Relaxed structures from a DFT study of vanadium on Mo's site in free-standing monolayer MoS2 (2H) under 2% biaxial compression

They can include metastable forms and reference structures, such as a clean host or a free molecule. Learned potentials proposed many of the starting structures, and made any amorphous part.

A slab (Mo35S72V, charge +2, net moment 1 μB), relaxed in HSE06:
108
Lattice="18.5239 0 0 -9.262 16.0422 0 0 0 19" pbc="T T F"
S 3.092 1.784 7.919
S 6.178 1.786 7.93
S 9.265 1.782 7.927
S 12.348 1.783 7.93
S 15.443 1.78 7.934
S -1.544 4.468 7.922
S 1.547 4.455 7.932
S 4.636 4.457 7.93
S 7.718 4.455 7.929
S 10.806 4.459 7.929
S 13.894 4.456 7.926
S -3.088 7.132 7.931
S 0.004 7.13 7.929
S 3.087 7.128 7.928
S 6.176 7.131 7.927
S 9.265 7.128 7.929
S 12.347 7.128 7.928
S -4.629 9.802 7.931
S -1.545 9.802 7.928
S 1.543 9.805 7.928
S 4.633 9.799 7.929
S 7.719 9.801 7.931
S 10.806 9.803 7.926
S -6.164 12.47 7.922
S -3.085 12.48 7.929
S 0.002 12.476 7.928
S 3.083 12.474 7.932
S 6.162 12.47 7.92
S 9.263 12.484 7.934
S -1.544 15.15 7.928
S 4.619 15.143 7.919
S -4.629 15.154 7.932
S 1.54 15.154 7.929
S 0 1.759 7.964
S -7.739 15.162 7.963
S 7.738 15.162 7.982
V 0.032 0.018 9.5
Mo 3.089 0.016 9.5
Mo 6.179 0.003 9.5
Mo 9.259 0.001 9.5
Mo -1.537 2.705 9.5
Mo 1.56 2.667 9.5
Mo 4.628 2.671 9.5
Mo 7.724 2.673 9.5
Mo 10.804 2.675 9.5
Mo 13.894 2.676 9.5
Mo -0.004 5.346 9.5
Mo 3.092 5.348 9.5
Mo 9.261 5.346 9.5
Mo 12.353 5.346 9.5
Mo 15.435 5.345 9.5
Mo 6.178 5.352 9.5
Mo -1.54 8.021 9.5
Mo 1.546 8.023 9.5
Mo 4.631 8.018 9.5
Mo 7.72 8.018 9.5
Mo 10.808 8.024 9.5
Mo 13.889 8.018 9.5
Mo -3.085 10.698 9.5
Mo -0.002 10.693 9.5
Mo 3.089 10.689 9.5
Mo 6.174 10.697 9.5
Mo 9.265 10.694 9.5
Mo 12.346 10.693 9.5
Mo 7.689 13.343 9.5
Mo -7.687 13.359 9.5
Mo -4.633 13.365 9.5
Mo -1.54 13.368 9.5
Mo 1.54 13.372 9.5
Mo 4.632 13.369 9.5
Mo 3.089 16.04 9.5
Mo 6.139 16.028 9.5
S -0.001 1.759 11.037
S -7.738 15.161 11.037
S 7.738 15.162 11.018
S 3.092 1.784 11.081
S 6.178 1.785 11.07
S 9.265 1.782 11.072
S 12.348 1.783 11.069
S 15.443 1.78 11.065
S -1.544 4.468 11.078
S 1.547 4.456 11.068
S 4.636 4.457 11.07
S 7.718 4.455 11.071
S 10.806 4.459 11.07
S 13.893 4.456 11.073
S -3.088 7.132 11.068
S 0.004 7.13 11.07
S 3.087 7.129 11.072
S 6.176 7.131 11.072
S 9.265 7.128 11.07
S 12.347 7.128 11.072
S -4.629 9.802 11.068
S -1.545 9.802 11.071
S 1.543 9.805 11.071
S 4.633 9.799 11.071
S 7.719 9.801 11.069
S 10.806 9.803 11.073
S -6.164 12.47 11.078
S -3.085 12.48 11.07
S 0.002 12.476 11.071
S 3.083 12.474 11.067
S 6.162 12.47 11.08
S 9.264 12.483 11.065
S -1.544 15.15 11.071
S 4.618 15.143 11.08
S -4.629 15.153 11.068
S 1.54 15.154 11.07

A slab (Mo35S72V, charge -1), relaxed in r2SCAN+rVV10:
108
Lattice="18.6531 0 0 -9.3265 16.154 0 0 0 19" pbc="T T F"
S 3.106 1.792 7.922
S 6.216 1.792 7.924
S 9.327 1.792 7.924
S 12.438 1.792 7.924
S 15.548 1.792 7.922
S -1.55 4.48 7.921
S 1.55 4.48 7.921
S 4.66 4.486 7.924
S 7.771 4.486 7.924
S 10.882 4.486 7.924
S 13.993 4.486 7.924
S -3.107 7.178 7.923
S 0 7.178 7.924
S 3.107 7.178 7.924
S 6.216 7.18 7.924
S 9.326 7.181 7.924
S 12.437 7.18 7.924
S -4.664 9.874 7.923
S -1.554 9.871 7.923
S 1.555 9.871 7.923
S 4.663 9.874 7.924
S 7.771 9.875 7.925
S 10.881 9.875 7.924
S -6.221 12.571 7.922
S -3.11 12.564 7.924
S 0 12.563 7.923
S 3.11 12.565 7.924
S 6.221 12.571 7.922
S 9.327 12.568 7.922
S -4.671 15.255 7.921
S -1.556 15.255 7.924
S 1.557 15.255 7.924
S 4.672 15.256 7.922
S 0 1.748 7.954
S -7.812 15.279 7.954
S 7.813 15.28 7.955
V 0.001 0 9.5
Mo 3.107 0.002 9.5
Mo 15.547 0.002 9.5
Mo 1.556 2.688 9.5
Mo 4.662 2.691 9.5
Mo 7.771 2.69 9.5
Mo 10.882 2.69 9.5
Mo 13.992 2.691 9.5
Mo 17.098 2.688 9.499
Mo -3.104 5.383 9.499
Mo 0 5.382 9.5
Mo 3.104 5.382 9.5
Mo 6.215 5.384 9.5
Mo 9.326 5.384 9.5
Mo 12.438 5.384 9.5
Mo -4.662 8.078 9.5
Mo -1.554 8.077 9.5
Mo 1.553 8.077 9.5
Mo 4.661 8.078 9.5
Mo 7.771 8.078 9.5
Mo 10.882 8.078 9.5
Mo -6.217 10.774 9.5
Mo -3.108 10.769 9.5
Mo 0 10.769 9.5
Mo 3.108 10.769 9.5
Mo 6.216 10.774 9.5
Mo 9.326 10.771 9.5
Mo -4.665 13.462 9.5
Mo -1.554 13.46 9.5
Mo 1.555 13.46 9.5
Mo 4.665 13.463 9.5
Mo 7.776 13.462 9.5
Mo 10.878 13.462 9.5
Mo -3.112 16.15 9.5
Mo 0 16.151 9.5
Mo 3.113 16.15 9.5
S 0 1.748 11.045
S -7.811 15.279 11.045
S 7.814 15.28 11.045
S 3.106 1.792 11.077
S 6.215 1.792 11.076
S 9.327 1.793 11.076
S 12.438 1.792 11.076
S 15.548 1.793 11.077
S -1.55 4.48 11.078
S 1.549 4.479 11.078
S 4.659 4.485 11.076
S 7.771 4.486 11.076
S 10.882 4.486 11.075
S 13.993 4.486 11.075
S -3.107 7.178 11.076
S 0 7.178 11.076
S 3.106 7.177 11.076
S 6.216 7.18 11.076
S 9.326 7.181 11.076
S 12.437 7.18 11.076
S -4.664 9.873 11.076
S -1.554 9.871 11.077
S 1.554 9.871 11.077
S 4.663 9.874 11.077
S 7.771 9.875 11.076
S 10.882 9.875 11.076
S -6.221 12.571 11.078
S -3.11 12.564 11.076
S 0 12.563 11.077
S 3.11 12.564 11.076
S 6.222 12.571 11.078
S 9.327 12.568 11.078
S -4.671 15.255 11.079
S -1.556 15.255 11.076
S 1.557 15.255 11.076
S 4.672 15.256 11.079

A slab (Mo35S72V, charge -1), relaxed in HSE06:
108
Lattice="18.5239 0 0 -9.262 16.0422 0 0 0 19" pbc="T T F"
S 3.085 1.781 7.931
S 6.173 1.78 7.932
S 9.262 1.781 7.932
S 12.352 1.78 7.932
S 15.44 1.78 7.931
S -1.539 4.448 7.93
S 1.539 4.448 7.93
S 4.628 4.455 7.932
S 7.717 4.455 7.932
S 10.807 4.455 7.932
S 13.896 4.455 7.932
S -3.086 7.128 7.932
S 0 7.128 7.932
S 3.085 7.128 7.932
S 6.173 7.131 7.932
S 9.262 7.131 7.932
S 12.351 7.131 7.932
S -4.632 9.806 7.932
S -1.544 9.803 7.931
S 1.544 9.803 7.931
S 4.631 9.806 7.932
S 7.717 9.807 7.932
S 10.806 9.807 7.933
S -6.179 12.485 7.93
S -3.089 12.478 7.932
S 0 12.477 7.931
S 3.089 12.478 7.932
S 6.179 12.485 7.93
S 9.262 12.481 7.931
S -1.546 15.15 7.932
S -4.64 15.151 7.93
S 1.546 15.15 7.932
S 4.64 15.151 7.93
S 0 1.733 7.964
S -7.761 15.176 7.964
S 7.761 15.176 7.964
V 0 0 9.501
Mo 3.085 0.004 9.5
Mo 15.44 0.004 9.5
Mo 1.546 2.669 9.5
Mo 4.63 2.673 9.5
Mo 7.718 2.672 9.5
Mo 10.806 2.672 9.499
Mo 13.894 2.673 9.5
Mo 16.979 2.669 9.5
Mo -3.083 5.346 9.5
Mo 0 5.345 9.5
Mo 3.083 5.345 9.5
Mo 6.173 5.348 9.5
Mo 9.262 5.347 9.499
Mo 12.351 5.348 9.5
Mo -4.63 8.022 9.499
Mo -1.543 8.021 9.5
Mo 1.543 8.021 9.5
Mo 4.629 8.022 9.5
Mo 7.717 8.022 9.5
Mo 10.807 8.023 9.5
Mo -6.174 10.699 9.5
Mo -3.087 10.695 9.499
Mo 0 10.695 9.499
Mo 3.087 10.695 9.5
Mo 6.174 10.7 9.5
Mo 9.262 10.696 9.5
Mo -4.633 13.37 9.5
Mo -1.544 13.368 9.499
Mo 1.544 13.368 9.5
Mo 4.633 13.37 9.5
Mo 7.724 13.369 9.5
Mo 10.801 13.369 9.5
Mo -3.091 16.039 9.5
Mo 0 16.04 9.499
Mo 3.091 16.039 9.5
S 0 1.733 11.037
S -7.76 15.175 11.037
S 7.761 15.176 11.037
S 3.085 1.781 11.069
S 6.173 1.78 11.067
S 9.262 1.781 11.067
S 12.352 1.78 11.067
S 15.439 1.781 11.069
S -1.539 4.448 11.07
S 1.539 4.448 11.07
S 4.628 4.455 11.067
S 7.717 4.455 11.067
S 10.807 4.455 11.067
S 13.896 4.455 11.067
S -3.086 7.128 11.067
S 0 7.128 11.067
S 3.085 7.128 11.067
S 6.173 7.13 11.067
S 9.262 7.131 11.067
S 12.351 7.131 11.067
S -4.631 9.806 11.067
S -1.544 9.803 11.068
S 1.543 9.803 11.068
S 4.631 9.806 11.068
S 7.717 9.807 11.067
S 10.806 9.807 11.067
S -6.179 12.485 11.07
S -3.089 12.478 11.067
S 0 12.477 11.068
S 3.089 12.478 11.067
S 6.179 12.485 11.07
S 9.262 12.48 11.07
S -1.546 15.15 11.067
S 1.546 15.15 11.067
S -4.64 15.151 11.07
S 4.64 15.151 11.07

A slab (Mo35S72V, charge -2, net moment 3 μB), relaxed in r2SCAN+rVV10:
108
Lattice="18.6531 0 0 -9.3265 16.154 0 0 0 19" pbc="T T F"
S 6.207 1.788 7.923
S 9.324 1.79 7.923
S 12.435 1.791 7.924
S 15.547 1.791 7.921
S -1.551 4.483 7.921
S 1.549 4.549 7.867
S 4.653 4.48 7.923
S 7.763 4.482 7.927
S 10.88 4.485 7.925
S 13.995 4.485 7.925
S -3.107 7.18 7.923
S -0.004 7.19 7.924
S 3.108 7.189 7.924
S 6.213 7.179 7.923
S 9.324 7.179 7.925
S 12.435 7.179 7.924
S -4.662 9.873 7.923
S -1.552 9.873 7.921
S 1.554 9.876 7.922
S 4.661 9.875 7.921
S 7.769 9.873 7.925
S 10.882 9.877 7.926
S -6.22 12.57 7.922
S -3.101 12.555 7.924
S 0.004 12.561 7.922
S 3.107 12.562 7.923
S 6.213 12.562 7.923
S 9.325 12.568 7.922
S -4.611 15.22 7.867
S 7.761 15.249 7.908
S -1.546 15.25 7.925
S 1.556 15.252 7.921
S 4.66 15.253 7.922
S 0.022 1.757 7.982
S 3.069 1.771 7.956
S -7.793 15.294 7.982
Mo 4.657 2.688 9.499
Mo 7.766 2.683 9.499
Mo 10.879 2.69 9.499
Mo 13.99 2.688 9.499
Mo 17.088 2.693 9.499
Mo 1.544 2.845 9.499
Mo -3.103 5.388 9.499
Mo 0.009 5.396 9.499
Mo 3.094 5.393 9.499
Mo 6.207 5.383 9.499
Mo 9.322 5.382 9.499
Mo 12.437 5.383 9.499
Mo -4.663 8.077 9.5
Mo -1.556 8.085 9.5
Mo 1.552 8.087 9.5
Mo 4.662 8.085 9.5
Mo 7.769 8.076 9.5
Mo 10.881 8.078 9.5
Mo -6.212 10.773 9.5
Mo -3.102 10.763 9.5
Mo 0.001 10.769 9.5
Mo 3.108 10.769 9.5
Mo 6.21 10.768 9.5
Mo 9.323 10.771 9.5
Mo -4.648 13.464 9.5
Mo -1.546 13.454 9.5
Mo 1.554 13.46 9.5
Mo 4.658 13.458 9.5
Mo 7.764 13.456 9.5
Mo 10.876 13.453 9.5
Mo -6.089 16.066 9.5
Mo -3.108 16.136 9.5
Mo 0.007 16.148 9.5
Mo 3.105 16.147 9.5
Mo 6.209 16.148 9.5
V 9.199 16.078 9.5
S 0.022 1.757 11.016
S 3.069 1.771 11.043
S -7.792 15.294 11.018
S 6.207 1.789 11.076
S 9.324 1.79 11.076
S 12.435 1.791 11.075
S 15.547 1.791 11.077
S -1.551 4.483 11.077
S 1.549 4.549 11.132
S 4.653 4.48 11.076
S 7.763 4.482 11.072
S 10.88 4.485 11.074
S 13.995 4.485 11.073
S -3.107 7.18 11.076
S -0.004 7.19 11.075
S 3.108 7.188 11.075
S 6.213 7.179 11.076
S 9.324 7.178 11.074
S 12.435 7.179 11.075
S -4.662 9.872 11.077
S -1.552 9.873 11.079
S 1.554 9.875 11.079
S 4.661 9.874 11.079
S 7.769 9.872 11.075
S 10.882 9.876 11.074
S -6.22 12.569 11.078
S -3.101 12.555 11.076
S 0.004 12.561 11.079
S 3.107 12.563 11.078
S 6.213 12.562 11.078
S 9.325 12.568 11.079
S -4.611 15.22 11.133
S 7.761 15.25 11.093
S -1.546 15.251 11.075
S 1.556 15.253 11.079
S 4.66 15.253 11.077

A slab (Mo35S72V, charge -2, net moment 1 μB), relaxed in r2SCAN+rVV10:
108
Lattice="18.6531 0 0 -9.3265 16.154 0 0 0 19" pbc="T T F"
S 3.108 1.795 7.925
S 6.222 1.788 7.918
S 9.317 1.788 7.913
S 12.437 1.795 7.922
S 15.548 1.792 7.921
S -1.549 4.486 7.916
S 1.551 4.48 7.923
S 4.658 4.486 7.923
S 7.771 4.486 7.926
S 10.884 4.484 7.926
S 13.993 4.487 7.925
S -3.099 7.173 7.915
S -0.008 7.173 7.914
S 3.109 7.18 7.923
S 6.218 7.178 7.924
S 9.324 7.181 7.925
S 12.437 7.184 7.924
S -4.666 9.873 7.922
S -1.554 9.871 7.925
S 1.556 9.869 7.925
S 4.665 9.874 7.925
S 7.772 9.884 7.915
S 10.882 9.874 7.926
S -6.219 12.572 7.921
S -3.108 12.562 7.924
S -0.004 12.563 7.923
S 3.109 12.567 7.922
S 6.228 12.567 7.915
S 9.322 12.565 7.918
S -4.671 15.256 7.924
S -1.557 15.265 7.914
S 1.556 15.255 7.924
S 4.669 15.255 7.919
S -0.001 1.749 7.955
S -7.811 15.278 7.957
S 7.813 15.28 7.955
V 0 0 9.501
Mo 3.109 0.004 9.502
Mo 9.322 0.001 9.5
Mo 12.437 0 9.499
Mo 15.544 0 9.499
Mo -1.557 2.694 9.5
Mo 1.554 2.69 9.501
Mo 4.67 2.691 9.502
Mo 7.771 2.686 9.501
Mo 10.871 2.681 9.5
Mo 13.994 2.692 9.499
Mo -3.101 5.383 9.5
Mo -0.002 5.386 9.501
Mo 3.103 5.387 9.501
Mo 6.212 5.379 9.501
Mo 9.327 5.382 9.501
Mo 12.441 5.389 9.5
Mo -4.652 8.074 9.501
Mo -1.553 8.073 9.5
Mo 1.544 8.068 9.5
Mo 4.665 8.078 9.501
Mo 7.77 8.09 9.501
Mo 10.879 8.078 9.501
Mo -6.218 10.777 9.501
Mo -3.111 10.764 9.501
Mo 0.001 10.766 9.5
Mo 3.112 10.774 9.5
Mo 6.221 10.774 9.5
Mo 9.324 10.773 9.501
Mo -4.661 13.462 9.501
Mo -1.555 13.472 9.5
Mo 1.55 13.46 9.499
Mo 4.671 13.459 9.499
Mo 7.776 13.46 9.5
Mo 10.874 13.455 9.501
Mo -3.109 16.15 9.501
S -0.002 1.749 11.046
S -7.811 15.277 11.045
S 7.812 15.28 11.045
S 3.108 1.796 11.079
S 6.223 1.788 11.084
S 9.318 1.788 11.087
S 12.438 1.794 11.076
S 15.547 1.791 11.078
S -1.55 4.486 11.084
S 1.55 4.481 11.079
S 4.658 4.487 11.08
S 7.772 4.486 11.075
S 10.884 4.483 11.074
S 13.993 4.486 11.075
S -3.099 7.172 11.086
S -0.008 7.174 11.087
S 3.108 7.18 11.079
S 6.218 7.179 11.078
S 9.324 7.18 11.076
S 12.438 7.183 11.077
S -4.666 9.873 11.079
S -1.554 9.871 11.076
S 1.556 9.869 11.075
S 4.664 9.875 11.075
S 7.772 9.884 11.086
S 10.882 9.874 11.076
S -6.219 12.572 11.081
S -3.108 12.562 11.078
S -0.003 12.563 11.077
S 3.11 12.568 11.076
S 6.227 12.568 11.084
S 9.321 12.565 11.084
S -4.67 15.255 11.079
S -1.555 15.265 11.087
S 1.557 15.255 11.074
S 4.669 15.256 11.078

A slab (Mo35S72V, charge +1, net moment 2 μB), relaxed in rev-vdW-DF2:
108
Lattice="18.6397 0 0 -9.3199 16.1425 0 0 0 19" pbc="T T F"
S 0.001 1.749 7.939
S 3.106 1.793 7.908
S 6.214 1.794 7.909
S 9.32 1.793 7.909
S 12.427 1.793 7.909
S 15.534 1.793 7.907
S -1.55 4.479 7.906
S 1.551 4.479 7.906
S 4.66 4.485 7.909
S 7.767 4.484 7.909
S 10.873 4.484 7.909
S 13.98 4.484 7.909
S -3.106 7.173 7.909
S 0 7.172 7.909
S 3.106 7.173 7.909
S 6.213 7.175 7.909
S 9.32 7.175 7.909
S 12.427 7.175 7.909
S -4.661 9.866 7.909
S -1.553 9.865 7.909
S 1.554 9.865 7.909
S 4.661 9.866 7.909
S 7.767 9.865 7.909
S 10.874 9.865 7.909
S -6.216 12.56 7.906
S -3.109 12.557 7.91
S 0 12.556 7.909
S 3.109 12.557 7.91
S 6.217 12.56 7.906
S 9.32 12.556 7.908
S -4.665 15.246 7.906
S -1.555 15.246 7.909
S 1.555 15.246 7.909
S 4.666 15.246 7.906
S -7.805 15.268 7.938
S 7.806 15.269 7.939
V 0.001 0 9.5
Mo 3.107 0.003 9.5
Mo 6.21 0 9.5
Mo 9.32 0 9.5
Mo 12.431 0 9.5
Mo 15.533 0.003 9.5
Mo 1.556 2.689 9.5
Mo 4.66 2.691 9.5
Mo 7.767 2.69 9.5
Mo 10.873 2.69 9.5
Mo 13.98 2.691 9.5
Mo 17.085 2.689 9.5
Mo -3.104 5.378 9.5
Mo 0 5.376 9.5
Mo 3.105 5.378 9.5
Mo 6.213 5.382 9.5
Mo 9.32 5.381 9.5
Mo 12.427 5.382 9.5
Mo -4.66 8.072 9.5
Mo -1.553 8.07 9.5
Mo 1.553 8.071 9.5
Mo 4.66 8.071 9.5
Mo 7.766 8.071 9.5
Mo 10.874 8.071 9.5
Mo -6.214 10.765 9.5
Mo -3.107 10.762 9.5
Mo 0 10.762 9.5
Mo 3.108 10.762 9.5
Mo 6.215 10.765 9.5
Mo 9.32 10.762 9.5
Mo -4.664 13.455 9.5
Mo -1.554 13.453 9.5
Mo 1.555 13.452 9.5
Mo 4.665 13.455 9.5
Mo 7.769 13.451 9.5
Mo 10.871 13.451 9.5
S 0 1.749 11.061
S 3.106 1.793 11.092
S 6.214 1.794 11.091
S 9.32 1.793 11.091
S 12.427 1.793 11.091
S 15.534 1.793 11.092
S -1.55 4.479 11.094
S 1.551 4.479 11.094
S 4.66 4.485 11.091
S 7.767 4.484 11.091
S 10.874 4.484 11.091
S 13.98 4.484 11.091
S -3.106 7.173 11.09
S 0 7.172 11.09
S 3.106 7.173 11.09
S 6.213 7.175 11.091
S 9.32 7.175 11.091
S 12.427 7.175 11.091
S -4.661 9.866 11.09
S -1.553 9.865 11.091
S 1.554 9.865 11.091
S 4.661 9.867 11.09
S 7.767 9.865 11.091
S 10.874 9.865 11.091
S -6.216 12.56 11.094
S -3.109 12.557 11.09
S 0 12.556 11.091
S 3.109 12.557 11.09
S 6.217 12.56 11.094
S 9.32 12.556 11.092
S -4.665 15.246 11.094
S -1.555 15.246 11.09
S 1.555 15.246 11.09
S 4.666 15.246 11.094
S -7.805 15.268 11.062
S 7.806 15.268 11.061

A slab (Mo35S72V, net moment 1 μB), relaxed in rev-vdW-DF2:
108
Lattice="18.6397 0 0 -9.3199 16.1425 0 0 0 19" pbc="T T F"
S -0.001 1.747 7.944
S 3.107 1.796 7.907
S 6.215 1.792 7.91
S 9.32 1.792 7.911
S 12.429 1.793 7.91
S 15.541 1.789 7.914
S -1.549 4.483 7.903
S 1.551 4.477 7.909
S 4.658 4.483 7.912
S 7.766 4.484 7.911
S 10.875 4.483 7.912
S 13.981 4.482 7.911
S -3.105 7.172 7.912
S 0 7.172 7.912
S 3.106 7.174 7.91
S 6.213 7.174 7.911
S 9.319 7.174 7.911
S 12.427 7.175 7.911
S -4.661 9.867 7.911
S -1.554 9.866 7.91
S 1.554 9.864 7.911
S 4.66 9.866 7.91
S 7.766 9.867 7.912
S 10.875 9.865 7.91
S -6.22 12.564 7.912
S -3.108 12.556 7.91
S -0.001 12.555 7.91
S 3.108 12.557 7.912
S 6.219 12.561 7.909
S 9.319 12.553 7.906
S -4.67 15.247 7.912
S -1.556 15.246 7.911
S 1.556 15.245 7.912
S 4.662 15.242 7.903
S -7.803 15.267 7.932
S 7.806 15.27 7.944
Mo 3.095 0.007 9.5
Mo 6.21 0 9.501
Mo 9.32 -0.001 9.501
Mo 12.433 0 9.5
Mo -1.549 2.703 9.5
Mo 1.562 2.685 9.5
Mo 4.662 2.687 9.5
Mo 7.767 2.69 9.501
Mo 10.873 2.688 9.501
Mo 13.982 2.689 9.5
Mo -3.103 5.375 9.5
Mo -0.001 5.375 9.5
Mo 3.103 5.382 9.5
Mo 6.213 5.381 9.501
Mo 9.321 5.38 9.501
Mo 12.429 5.382 9.5
Mo -4.659 8.071 9.5
Mo -1.553 8.073 9.5
Mo 1.553 8.07 9.5
Mo 4.659 8.072 9.5
Mo 7.766 8.072 9.501
Mo 10.873 8.071 9.501
Mo -6.215 10.765 9.501
Mo -3.108 10.763 9.5
Mo 0 10.761 9.5
Mo 3.108 10.762 9.5
Mo 6.21 10.764 9.5
Mo 9.324 10.761 9.5
Mo 7.776 13.448 9.5
Mo -4.66 13.452 9.5
Mo -1.555 13.452 9.501
Mo 1.552 13.451 9.5
Mo 4.664 13.456 9.5
Mo 10.861 13.458 9.5
V -9.303 16.133 9.5
Mo 6.205 16.132 9.5
S -0.001 1.746 11.055
S 3.107 1.796 11.094
S 6.215 1.792 11.091
S 9.32 1.792 11.09
S 12.429 1.793 11.09
S 15.541 1.789 11.086
S -1.549 4.483 11.097
S 1.551 4.477 11.091
S 4.658 4.483 11.088
S 7.766 4.484 11.09
S 10.875 4.483 11.089
S 13.981 4.482 11.09
S -3.105 7.172 11.089
S 0 7.172 11.089
S 3.106 7.174 11.091
S 6.213 7.174 11.09
S 9.319 7.174 11.09
S 12.428 7.175 11.09
S -4.661 9.867 11.09
S -1.554 9.866 11.09
S 1.554 9.864 11.09
S 4.66 9.866 11.091
S 7.766 9.867 11.089
S 10.875 9.865 11.091
S -6.22 12.564 11.089
S -3.108 12.556 11.091
S -0.001 12.555 11.09
S 3.108 12.557 11.089
S 6.219 12.561 11.091
S 9.319 12.553 11.094
S -4.67 15.247 11.089
S -1.556 15.246 11.09
S 1.556 15.245 11.089
S 4.663 15.243 11.097
S -7.804 15.267 11.068
S 7.807 15.27 11.056

A slab (Mo35S72V, charge -1), relaxed in rev-vdW-DF2:
108
Lattice="18.6397 0 0 -9.3199 16.1425 0 0 0 19" pbc="T T F"
S 0 1.747 7.941
S 3.103 1.792 7.91
S 6.211 1.791 7.911
S 9.32 1.792 7.911
S 12.429 1.791 7.911
S 15.537 1.791 7.91
S -1.549 4.477 7.908
S 1.548 4.477 7.909
S 4.656 4.483 7.911
S 7.765 4.483 7.912
S 10.874 4.483 7.912
S 13.983 4.483 7.911
S -3.105 7.173 7.911
S 0 7.173 7.911
S 3.104 7.173 7.911
S 6.211 7.175 7.912
S 9.319 7.176 7.912
S 12.428 7.176 7.911
S -4.66 9.867 7.911
S -1.553 9.865 7.91
S 1.553 9.865 7.911
S 4.66 9.867 7.911
S 7.765 9.868 7.912
S 10.873 9.868 7.912
S -6.217 12.562 7.909
S -3.108 12.556 7.911
S 0 12.555 7.911
S 3.108 12.556 7.911
S 6.217 12.563 7.909
S 9.32 12.559 7.909
S -4.668 15.245 7.909
S -1.555 15.244 7.911
S 1.556 15.245 7.911
S 4.668 15.245 7.909
S -7.806 15.268 7.941
S 7.807 15.27 7.942
V 0.001 0 9.5
Mo 3.105 0.002 9.5
Mo 15.536 0.003 9.5
Mo 1.554 2.687 9.5
Mo 4.658 2.689 9.5
Mo 7.766 2.688 9.5
Mo 10.874 2.688 9.5
Mo 13.982 2.69 9.5
Mo 17.086 2.687 9.499
Mo -3.102 5.38 9.5
Mo 0 5.379 9.5
Mo 3.101 5.379 9.5
Mo 6.21 5.381 9.5
Mo 9.319 5.381 9.5
Mo 12.429 5.381 9.5
Mo -4.658 8.072 9.5
Mo -1.553 8.072 9.5
Mo 1.552 8.072 9.5
Mo 4.658 8.072 9.5
Mo 7.765 8.073 9.5
Mo 10.874 8.073 9.5
Mo -6.212 10.766 9.5
Mo -3.106 10.762 9.5
Mo 0 10.762 9.5
Mo 3.106 10.762 9.5
Mo 6.212 10.767 9.5
Mo 9.319 10.764 9.5
Mo -4.661 13.453 9.5
Mo -1.553 13.451 9.5
Mo 1.553 13.451 9.5
Mo 4.662 13.453 9.5
Mo 7.77 13.453 9.5
Mo 10.87 13.453 9.5
Mo -3.11 16.139 9.5
Mo 0 16.14 9.5
Mo 3.111 16.139 9.5
S 0 1.747 11.058
S 3.103 1.792 11.09
S 6.211 1.791 11.089
S 9.32 1.792 11.089
S 12.429 1.791 11.088
S 15.537 1.792 11.09
S -1.549 4.477 11.091
S 1.548 4.477 11.091
S 4.656 4.483 11.089
S 7.765 4.483 11.088
S 10.874 4.483 11.088
S 13.983 4.483 11.088
S -3.105 7.173 11.089
S -0.001 7.173 11.089
S 3.104 7.173 11.089
S 6.211 7.175 11.089
S 9.32 7.176 11.088
S 12.428 7.175 11.088
S -4.66 9.867 11.089
S -1.553 9.865 11.089
S 1.553 9.865 11.09
S 4.66 9.867 11.089
S 7.765 9.868 11.089
S 10.874 9.868 11.088
S -6.217 12.562 11.091
S -3.108 12.555 11.089
S 0 12.555 11.09
S 3.108 12.556 11.089
S 6.217 12.563 11.091
S 9.32 12.559 11.091
S -4.668 15.245 11.091
S -1.555 15.244 11.089
S 1.555 15.245 11.089
S 4.668 15.245 11.092
S -7.806 15.269 11.058
S 7.808 15.269 11.058
